Relaxed point defects in CaS2Ge2 (P-3m1)

Each is one defect in a periodic cell, named by the atoms that it adds and removes. Nearby atoms may have rearranged, and its site needn't be the most stable one. Unless it was free, the lattice is the bulk crystal's, which may come from another functional.

Ca in place of one S atom (Ca11Ge20S19, charge +2), relaxed in r2SCAN:
50
Lattice="-6.2503 -3.6086 -8.0971 -6.2503 -3.6086 8.0971 -8.3338 7.2173 0" pbc="T T T"
S -10.442 -1.203 -6.596
S -12.532 2.471 -6.597
Ge -6.183 -1.413 -4.757
Ge -8.339 2.342 -4.356
Ge -16.664 2.364 -4.378
Ge -12.509 2.365 -4.359
Ge -10.361 -1.25 -4.345
Ge -8.2 -2.426 -3.766
Ge -14.584 1.171 -3.656
Ge -10.414 1.161 -3.675
Ge -12.467 -2.47 -3.596
Ge -6.23 0.986 -3.583
Ge -12.532 4.763 -3.645
S -8.012 -2.19 -1.543
S -8.37 4.786 -1.453
S -10.468 -6.004 -1.435
S -14.67 1.25 -1.42
S -10.36 1.207 -1.439
S -6.158 1.278 -1.406
S -12.477 4.813 -1.419
S -12.524 -2.533 -1.251
Ca -15.028 -3.6 -0.367
Ca -9.99 -3.525 -0.448
Ca -12.516 0.147 -0.156
Ca -16.727 0.07 0.047
Ca -8.252 0.091 0.023
Ca -10.418 3.62 0.039
Ca -8.339 7.147 -0.035
Ca -6.198 -3.57 0.067
Ca -4.167 -0.044 0.08
Ca -6.339 3.646 0.121
S -14.627 -1.257 1.433
S -10.357 -1.208 1.433
S -12.505 2.391 1.447
S -8.407 -4.745 1.46
S -6.273 -1.176 1.526
S -2.05 -1.175 1.487
S -8.357 2.405 1.554
Ca -12.468 -2.737 1.66
Ge -10.403 -1.274 3.739
Ge -16.711 2.338 3.706
Ge -12.523 2.36 3.671
Ge -6.249 -1.266 3.751
Ge -8.339 2.361 3.79
Ge -8.304 -2.48 4.44
Ge -14.587 1.168 4.409
Ge -10.457 1.173 4.38
Ge -12.483 4.764 4.413
S -10.727 1.36 6.598
S -8.335 -2.452 6.689

Ge in place of one S atom (Ca10Ge21S19, charge +2), loosely relaxed in r2SCAN:
50
Lattice="-6.2503 -3.6086 -8.0971 -6.2503 -3.6086 8.0971 -8.3338 7.2173 0" pbc="T T T"
S -10.266 -1.126 -6.685
S -12.507 2.522 -6.594
Ge -10.395 -1.094 -4.46
Ge -8.292 -4.706 -4.405
Ge -6.234 -0.94 -4.333
Ge -12.525 2.515 -4.348
Ge -8.294 2.421 -4.22
Ge -12.474 -2.306 -3.801
Ge -8.285 -2.251 -3.757
Ge -4.174 -2.277 -3.675
Ge -14.573 1.262 -3.664
Ge -10.432 1.279 -3.643
Ge -6.238 1.288 -3.302
S -12.453 -2.413 -1.563
S -8.18 -2.303 -1.514
S -18.745 1.08 -1.498
S -8.336 4.698 -1.494
S -4.181 -2.356 -1.447
S -14.605 1.161 -1.424
S -10.441 1.16 -1.407
S -6.292 1.259 -1.122
Ca -14.705 -3.655 -0.461
Ca -10.226 -3.66 -0.421
Ca -12.521 -0.046 -0.053
Ca -16.655 -0.039 0.003
Ca -14.56 3.583 -0.006
Ca -10.462 3.611 -0.016
Ca -8.404 -0.031 0.083
Ca -4.184 -0.025 0.123
Ca -6.276 3.661 0.178
S -8.39 -4.84 1.401
S -12.515 2.322 1.413
S -6.325 -1.26 1.473
S -8.418 2.392 1.468
S -10.354 6.039 1.461
Ge -12.502 -3.411 1.56
S -14.244 -1.698 1.639
S -10.767 -1.701 1.65
Ge -8.345 -4.763 3.639
Ge -12.508 2.472 3.633
Ge -6.242 -1.135 3.691
Ge -8.356 2.473 3.689
Ge -10.443 -1.198 3.887
Ge -8.279 -2.375 4.408
Ge -4.127 -2.33 4.354
Ge -14.57 1.28 4.37
Ge -10.437 1.288 4.365
S -8.331 -2.558 6.644
S -10.575 1.23 6.606
Ca -14.572 3.46 7.965

Ge in place of one S atom (Ca10Ge21S19, charge -2), relaxed in r2SCAN:
50
Lattice="-6.2503 -3.6086 -8.0971 -6.2503 -3.6086 8.0971 -8.3338 7.2173 0" pbc="T T T"
S -10.482 -1.207 -6.624
S -12.526 2.442 -6.626
Ge -6.244 -1.179 -4.555
Ge -8.327 -4.787 -4.393
Ge -10.397 -1.216 -4.366
Ge -12.527 2.418 -4.371
Ge -12.486 -2.409 -3.68
Ge -8.257 -2.365 -3.698
Ge -4.23 -2.38 -3.669
Ge -14.596 1.19 -3.691
Ge -10.435 1.191 -3.697
Ge -6.26 1.158 -3.68
S -18.722 1.212 -1.498
S -8.335 4.775 -1.458
S -12.497 -2.494 -1.436
S -8.224 -2.342 -1.433
S -14.575 1.188 -1.437
S -10.421 1.171 -1.442
S -6.219 1.249 -1.423
S -12.443 4.823 -1.405
Ca -14.721 -3.606 -0.095
Ca -10.244 -3.559 -0.077
Ca -12.507 -0.075 0.003
Ca -16.69 0.031 0.023
Ca -8.292 0.037 0.019
Ca -4.153 0.006 0.029
Ca -14.521 3.613 0.006
Ca -10.413 3.591 0.023
Ca -6.278 3.628 0.05
Ge -12.466 -4.646 1.278
S -12.487 2.354 1.443
S -14.618 -1.221 1.456
S -10.377 -1.155 1.453
S -6.234 -1.204 1.465
S -16.567 2.402 1.462
S -8.344 2.422 1.49
S -10.382 6.026 1.452
Ge -14.604 -1.238 3.701
Ge -10.445 -1.236 3.694
Ge -6.248 -1.219 3.713
Ge -16.703 2.365 3.711
Ge -12.524 2.369 3.692
Ge -8.359 2.382 3.748
Ge -8.344 -2.434 4.347
Ge -14.601 1.174 4.386
Ge -10.452 1.179 4.383
Ge -12.467 4.791 4.354
S -8.374 -2.427 6.594
S -10.513 1.26 6.634
Ca -6.254 -3.595 7.992

S in place of one Ca atom (Ca9Ge20S21, charge -2), loosely relaxed in r2SCAN:
50
Lattice="-6.2503 -3.6086 -8.0971 -6.2503 -3.6086 8.0971 -8.3338 7.2173 0" pbc="T T T"
S -10.47 -1.177 -6.614
S -12.616 2.451 -6.521
Ge -8.297 -4.7 -4.587
Ge -10.461 -1.184 -4.373
Ge -6.263 -1.146 -4.399
Ge -12.532 2.414 -4.337
Ge -12.551 -2.358 -3.654
Ge -8.33 -2.353 -3.678
Ge -6.275 1.258 -3.652
Ge -4.214 -2.39 -3.618
Ge -10.465 1.217 -3.615
Ge -14.623 1.262 -3.636
S -10.139 -5.807 -1.663
S -8.444 4.477 -1.53
S -12.498 -2.395 -1.413
S -8.362 -2.446 -1.429
S -4.218 -2.417 -1.375
S -14.681 1.154 -1.395
S -10.467 1.198 -1.373
S -6.236 1.235 -1.413
Ca -14.498 -3.773 0.041
Ca -16.847 -0.135 0.004
Ca -8.339 0.016 -0.009
Ca -4.092 0.022 0.01
Ca -6.283 3.751 0.019
Ca -10.47 -3.606 0.105
Ca -12.577 0.03 0.083
Ca -14.601 3.558 0.074
Ca -10.488 3.641 0.15
S -1.886 -1.06 1.33
S -14.659 -1.307 1.433
S -6.263 -1.172 1.434
S -12.453 -4.889 1.503
S -10.435 -1.168 1.471
S -16.715 2.341 1.46
S -8.333 2.41 1.49
S -12.543 2.398 1.593
Ge -8.414 -4.793 3.707
Ge -14.655 -1.218 3.669
Ge -10.462 -1.139 3.718
Ge -6.331 -1.15 3.68
Ge -8.398 2.461 3.731
Ge -12.632 2.508 3.999
Ge -4.124 -2.22 4.196
Ge -8.386 -2.375 4.447
Ge -14.682 1.162 4.379
Ge -10.471 1.264 4.475
S -8.27 -2.494 6.632
S -13.318 3.142 6.638
S -10.273 1.062 6.691

S in place of one Ca atom (Ca9Ge20S21, charge -1, atomic moments summing to 0.7 μB), loosely relaxed in r2SCAN:
50
Lattice="-6.2503 -3.6086 -8.0971 -6.2503 -3.6086 8.0971 -8.3338 7.2173 0" pbc="T T T"
S -10.469 -1.167 -6.607
S -12.655 2.437 -6.542
Ge -8.278 -4.702 -4.564
Ge -10.464 -1.18 -4.374
Ge -6.255 -1.17 -4.409
Ge -12.527 2.414 -4.36
Ge -8.35 -2.342 -3.667
Ge -6.272 1.246 -3.657
Ge -12.552 -2.359 -3.646
Ge -4.211 -2.388 -3.612
Ge -10.461 1.23 -3.62
Ge -14.616 1.255 -3.631
S -10.151 -5.792 -1.646
S -8.439 4.519 -1.514
S -12.502 -2.39 -1.412
S -8.379 -2.435 -1.428
S -4.221 -2.413 -1.377
S -14.686 1.168 -1.398
S -10.47 1.212 -1.384
S -6.248 1.23 -1.424
Ca -14.502 -3.769 0.043
Ca -16.836 -0.136 0.014
Ca -8.349 0.021 -0.001
Ca -4.104 0.037 0.002
Ca -6.28 3.728 0.015
Ca -10.479 -3.592 0.122
Ca -12.579 0.03 0.077
Ca -14.619 3.573 0.071
Ca -10.49 3.646 0.142
S -14.654 -1.303 1.438
S -6.263 -1.161 1.436
S -1.911 -1.053 1.356
S -12.461 -4.922 1.5
S -10.441 -1.163 1.477
S -16.724 2.335 1.462
S -8.342 2.419 1.491
S -12.555 2.407 1.581
Ge -8.399 -4.805 3.703
Ge -14.637 -1.23 3.668
Ge -10.443 -1.156 3.718
Ge -6.319 -1.146 3.675
Ge -8.39 2.455 3.724
Ge -12.601 2.485 3.944
Ge -4.127 -2.234 4.214
Ge -14.669 1.158 4.39
Ge -8.375 -2.389 4.462
Ge -10.459 1.241 4.479
S -8.246 -2.503 6.643
S -13.304 3.148 6.607
S -10.279 1.064 6.693

S in place of one Ge atom (Ca10Ge19S21, charge +1, atomic moments summing to 0.6 μB), relaxed in r2SCAN:
50
Lattice="-6.2503 -3.6086 -8.0971 -6.2503 -3.6086 8.0971 -8.3338 7.2173 0" pbc="T T T"
S -12.487 2.378 -6.658
S -10.434 -1.21 -6.646
Ge -10.453 -1.192 -4.416
S -6.285 -1.219 -4.386
Ge -16.664 2.326 -4.413
Ge -12.516 2.355 -4.432
Ge -8.434 -2.496 -3.707
Ge -12.495 -2.429 -3.663
Ge -14.566 1.169 -3.679
Ge -10.409 1.2 -3.681
Ge -12.393 4.757 -3.706
S -8.286 -2.395 -1.5
S -4.183 -2.399 -1.5
S -6.232 1.149 -1.503
S -10.413 1.184 -1.453
S -8.352 4.789 -1.453
S -10.445 -5.999 -1.418
S -12.49 -2.44 -1.424
S -14.577 1.189 -1.449
Ca -14.618 -3.589 0.013
Ca -10.376 -3.589 0.016
Ca -16.671 -0.002 -0.013
Ca -12.496 -0.004 0.005
Ca -8.323 0.004 0.001
Ca -4.149 -0.007 0.006
Ca -14.567 3.592 0.002
Ca -10.422 3.584 0.008
Ca -6.259 3.586 -0.022
Ca -8.33 7.167 0.021
S -14.591 -1.192 1.446
S -6.241 -1.211 1.447
S -8.324 -4.804 1.451
S -10.395 -1.198 1.451
S -12.501 2.403 1.465
S -8.319 2.397 1.459
S -10.421 5.985 1.454
S -12.512 -4.821 1.649
Ge -8.309 -4.764 3.681
Ge -14.627 -1.181 3.672
Ge -10.365 -1.175 3.679
Ge -6.238 -1.206 3.68
Ge -12.5 2.406 3.7
Ge -8.315 2.384 3.694
Ge -8.302 -2.378 4.438
Ge -12.485 -2.271 4.392
Ge -14.582 1.215 4.412
Ge -10.409 1.215 4.404
Ge -12.512 4.8 4.44
S -10.429 1.194 6.639
S -8.3 -2.397 6.674

One Ca vacancy (Ca18Ge38S38, charge -2), relaxed in r2SCAN:
94
Lattice="10.4172 -3.6086 -8.0971 -2.0834 10.8259 -8.0971 12.5007 0 8.0971" pbc="T T T"
Ge 6.254 6.015 -12.551
Ge 10.425 6.016 -12.546
Ge 8.339 4.829 -11.787
Ge 12.493 4.814 -11.781
Ge 6.264 8.407 -11.78
S 10.411 1.206 -9.555
S 2.092 8.413 -9.556
S 8.336 4.801 -9.541
S 12.499 4.797 -9.54
S 6.243 8.421 -9.534
S 10.428 8.42 -9.535
Ca 8.388 -0.099 -8.092
Ca 12.446 -0.099 -8.097
Ca 6.26 3.591 -8.098
Ca 10.417 3.587 -8.087
Ca 14.588 3.593 -8.087
Ca 4.158 7.22 -8.089
Ca 8.338 7.213 -8.101
Ca 12.524 7.21 -8.099
Ca 16.776 7.215 -8.098
S 10.43 6.005 -6.652
S 14.624 6.02 -6.651
S 4.136 9.638 -6.65
S 10.422 -1.292 -6.638
S 14.605 -1.19 -6.64
S 4.166 2.411 -6.647
S 8.334 2.372 -6.641
S 12.51 2.371 -6.644
S 16.707 2.424 -6.643
S 2.058 6.036 -6.647
S 6.252 6.008 -6.64
S 18.836 6.065 -6.643
S -0.072 9.668 -6.638
Ge 6.26 -1.213 -4.399
Ge 10.416 -1.203 -4.448
Ge 14.572 -1.215 -4.401
Ge 4.155 2.396 -4.404
Ge 8.333 2.401 -4.4
Ge 12.497 2.403 -4.405
Ge 16.672 2.412 -4.403
Ge 20.838 2.42 -4.399
Ge 2.078 6.017 -4.408
Ge 6.25 6.021 -4.398
Ge 10.42 6.029 -4.409
Ge 14.591 6.022 -4.412
Ge 4.165 9.622 -4.411
Ge 8.351 9.634 -4.413
Ge 12.482 -2.417 -3.683
Ge 16.668 -2.406 -3.686
Ge 6.243 1.196 -3.685
Ge 10.414 1.188 -3.688
Ge 14.583 1.196 -3.699
Ge 18.756 1.199 -3.689
Ge -0.005 4.797 -3.697
Ge 4.162 4.806 -3.694
Ge 8.337 4.814 -3.691
Ge 12.501 4.816 -3.696
Ge 16.678 4.821 -3.692
Ge 6.261 8.432 -3.696
Ge 14.574 8.43 -3.697
Ge 10.417 8.42 -3.649
S 20.905 -2.452 -1.458
S 1.996 1.152 -1.454
S 14.581 1.209 -1.457
S 4.127 4.793 -1.453
S 8.323 4.847 -1.452
S 12.499 4.844 -1.456
S 6.228 8.407 -1.457
S 10.413 8.508 -1.459
S 16.697 -2.421 -1.447
S 6.208 1.197 -1.446
S 10.403 1.212 -1.445
S 18.775 1.18 -1.449
S 16.667 4.806 -1.449
Ca 4.056 0.002 0.001
Ca 8.308 0.007 0.002
Ca 12.495 0.004 0.004
Ca 16.675 -0.004 -0.008
Ca 6.245 3.624 -0.01
Ca 10.416 3.629 -0.01
Ca 14.574 3.625 0.002
Ca 8.388 7.316 0.001
Ca 12.446 7.315 -0.004
S 10.405 -1.203 1.438
S 14.59 -1.204 1.438
S 8.334 2.42 1.444
S 12.496 2.416 1.445
S 18.741 -1.196 1.459
S 10.422 6.011 1.459
Ge 14.57 -1.191 3.684
Ge 8.341 2.403 3.685
Ge 12.494 2.388 3.692
Ge 10.408 1.2 4.451
Ge 14.578 1.202 4.455
